Relaxed surfaces of Ga9Nb4Ti4Li2Na (P4/nmm)

Miller indices refer to the conventional cell with roughly a = 4.0 Å, c = 43.6 Å. A slab's termination, or an adsorbate's site, needn't be the most stable one. Unless it was free, the lattice is the bulk crystal's, which may come from another functional.

A (118) slab (90 Ga, 20 Li, 10 Na, 40 Nb and 40 Ti atoms), relaxed in r2SCAN+rVV10 with the first 72 atoms held:
200
Lattice="5.627 0 0 0 48.8911 0 0 0 27.1012" pbc="T T F"
Ti 0 11.147 11.436
Ti 2.814 11.147 11.436
Ga 1.407 26.316 11.379
Ga 4.22 26.3 11.37
Nb 0 41.888 11.531
Nb 2.814 41.888 11.531
Ga 1.407 8.765 11.785
Ga 4.22 8.765 11.785
Na 1.407 21.008 11.795
Li 0 24.056 11.791
Li 2.814 24.056 11.791
Ga 1.407 39.433 11.843
Ga 4.22 39.434 11.843
Nb 0 6.308 12.095
Nb 2.814 6.308 12.095
Ti 0 37.064 12.198
Ti 2.814 37.064 12.198
Ga 1.407 3.85 12.405
Ga 4.22 3.85 12.405
Ga 1.407 34.679 12.546
Ga 4.22 34.679 12.546
Ti 0 1.465 12.753
Ti 2.814 1.465 12.753
Nb 0 32.222 12.857
Nb 2.814 32.222 12.857
Ga 1.407 47.987 13.109
Ga 4.22 47.987 13.109
Li 0 14.473 13.16
Li 2.814 14.473 13.16
Na 1.407 17.521 13.156
Ga 1.407 29.764 13.167
Ga 4.22 29.764 13.167
Nb 0 45.532 13.421
Nb 2.814 45.532 13.421
Ti 0 27.382 13.516
Ti 2.814 27.382 13.516
Ga 1.407 12.213 13.573
Ga 4.22 12.229 13.581
Ga 1.407 43.062 13.725
Ga 4.22 43.062 13.725
Ti 0 9.852 13.933
Ti 2.814 9.852 13.933
Ga 1.407 25.005 13.868
Ga 4.22 25.021 13.876
Nb 0 40.593 14.028
Nb 2.814 40.593 14.028
Ga 1.407 7.47 14.282
Ga 4.22 7.47 14.282
Na 4.22 19.713 14.293
Li 0 22.761 14.289
Li 2.814 22.761 14.289
Ga 1.407 38.138 14.34
Ga 4.22 38.138 14.34
Nb 0 5.012 14.593
Nb 2.814 5.012 14.593
Ti 0 35.768 14.696
Ti 2.814 35.768 14.696
Ga 1.407 2.555 14.903
Ga 4.22 2.555 14.903
Ga 1.407 33.384 15.044
Ga 4.22 33.383 15.044
Ti 0 0.17 15.251
Ti 2.814 0.17 15.251
Nb 0 30.926 15.354
Nb 2.814 30.926 15.354
Ga 1.407 46.691 15.607
Ga 4.22 46.691 15.607
Li 0 13.178 15.658
Li 2.814 13.178 15.658
Na 4.22 16.226 15.654
Ga 1.407 28.469 15.664
Ga 4.22 28.469 15.665
Ga 1.407 6.231 7.53
Ga 4.22 6.231 7.53
Ga 1.407 37.157 7.636
Ga 4.22 37.156 7.636
Ti 0 3.949 7.911
Ti 2.814 3.949 7.911
Li 2.817 16.653 7.882
Li 5.623 16.653 7.882
Ga 1.407 32.392 7.929
Ga 4.22 32.392 7.929
Ga 1.407 1.543 7.996
Ga 4.22 1.543 7.995
Nb 0 34.813 7.986
Nb 2.814 34.813 7.986
Ga 1.407 14.431 8.349
Ga 4.22 14.463 8.401
Na 1.407 19.737 8.372
Ga 1.407 45.618 8.483
Ga 4.22 45.618 8.483
Nb 0 48.082 8.542
Nb 2.814 48.082 8.542
Ti 0 30.112 8.61
Ti 2.814 30.112 8.61
Ga 1.407 27.832 8.798
Ga 4.22 27.829 8.795
Ti 0.004 12.276 9.025
Ti 2.81 12.276 9.025
Ga 1.407 40.812 9.13
Ga 4.22 40.812 9.13
Ga 1.407 9.924 9.189
Ga 4.22 9.925 9.193
Li 0.006 25.557 9.244
Li 2.807 25.557 9.244
Nb 0 43.262 9.172
Nb 2.814 43.262 9.172
Na 4.22 22.201 9.438
Nb 0 7.538 9.554
Nb 2.814 7.538 9.554
Ti 0 38.446 9.636
Ti 2.814 38.446 9.636
Ga 1.407 5.078 9.969
Ga 4.22 5.078 9.969
Ga 1.407 36.01 10.073
Ga 4.22 36.01 10.073
Ti 0 2.674 10.285
Ti 2.814 2.674 10.285
Nb 0 33.511 10.347
Nb 2.814 33.511 10.347
Li 0.011 15.685 10.475
Li 2.802 15.685 10.475
Ga 1.407 0.342 10.637
Ga 4.22 0.342 10.637
Na 4.22 18.666 10.567
Ga 1.407 31.101 10.689
Ga 4.22 31.102 10.689
Nb 0 46.77 10.91
Nb 2.813 46.77 10.91
Ga 1.407 13.511 11.063
Ga 4.22 13.493 11.054
Ti 2.815 28.707 11.054
Ti 5.626 28.707 11.054
Ga 1.407 44.357 11.265
Ga 4.22 44.357 11.264
Nb 0 44.262 15.936
Nb 2.814 44.262 15.936
Ti 0 26.143 15.993
Ti 2.814 26.143 15.993
Ga 1.407 10.886 16.13
Ga 4.22 10.879 16.13
Ga 1.407 41.783 16.183
Ga 4.22 41.783 16.183
Ti 0.001 8.484 16.385
Ti 2.813 8.484 16.385
Ga 1.407 23.785 16.371
Ga 4.22 23.767 16.362
Nb 0 39.36 16.538
Nb 2.814 39.36 16.538
Ga 1.407 6.1 16.774
Ga 4.22 6.101 16.774
Ga 1.407 36.886 16.812
Ga 4.22 36.886 16.812
Na 1.407 18.606 16.868
Li 2.825 21.586 16.961
Li 5.615 21.586 16.961
Nb 0 3.67 17.116
Nb 2.814 3.67 17.116
Ti 0 34.518 17.168
Ti 2.813 34.518 17.168
Ga 1.407 1.133 17.475
Ga 4.22 1.133 17.476
Ga 1.407 32.083 17.589
Ga 4.22 32.083 17.589
Ti 0 47.654 17.71
Ti 2.814 47.654 17.71
Nb 0 29.652 17.77
Nb 2.814 29.652 17.77
Na 1.407 15.073 17.99
Li 2.818 11.711 18.237
Li 5.622 11.711 18.237
Ga 1.407 27.342 18.297
Ga 4.22 27.344 18.303
Nb 0 42.878 18.276
Nb 2.813 42.878 18.276
Ti 2.818 24.968 18.402
Ti 5.623 24.968 18.402
Ga 1.407 45.348 18.361
Ga 4.22 45.348 18.361
Ga 1.407 9.428 18.618
Ga 4.22 9.426 18.614
Ti 0 7.15 18.831
Ti 2.813 7.15 18.831
Nb 0 38.071 18.895
Nb 2.814 38.071 18.895
Ga 1.407 22.791 19.028
Ga 1.407 40.524 18.966
Ga 4.22 40.524 18.966
Na 4.22 17.526 19.065
Ga 4.22 22.821 19.082
Nb 0 2.471 19.43
Nb 2.814 2.471 19.43
Ga 1.407 35.715 19.427
Ga 4.22 35.715 19.427
Ga 1.407 4.863 19.515
Ga 4.22 4.863 19.516
Li 0.004 20.6 19.544
Li 2.81 20.6 19.544
Ti 0 33.376 19.512
Ti 2.813 33.376 19.512
